Relaxed surfaces of FeCo4Al (P3m1)

Miller indices refer to the conventional cell with roughly a = 4.0 Å, c = 4.9 Å. A slab's termination, or an adsorbate's site, needn't be the most stable one. Unless it was free, the lattice is the bulk crystal's, which may come from another functional.

A (0001) slab (3 Al, 12 Co and 3 Fe atoms, net moment 29.4 μB), relaxed in r2SCAN with the first 6 atoms held:
18
Lattice="4.0079 0 0 -2.004 3.471 0 0 0 27.9855" pbc="T T F"
Co 0 0 11.972
Co 0 2.314 12.74
Co 2.004 1.157 13.559
Fe 0 0 14.416
Co 0 2.314 15.171
Al 2.004 1.157 16.013
Co 0 0 7.2
Co 0 2.314 7.907
Co 2.004 1.157 8.506
Fe 0 0 9.511
Co 0 2.314 10.298
Al 2.004 1.157 11.079
Co 0 0 16.919
Co 0 2.314 17.638
Co 2.004 1.157 18.442
Fe 0 0 19.497
Co 0 2.314 19.938
Al 2.004 1.157 20.842
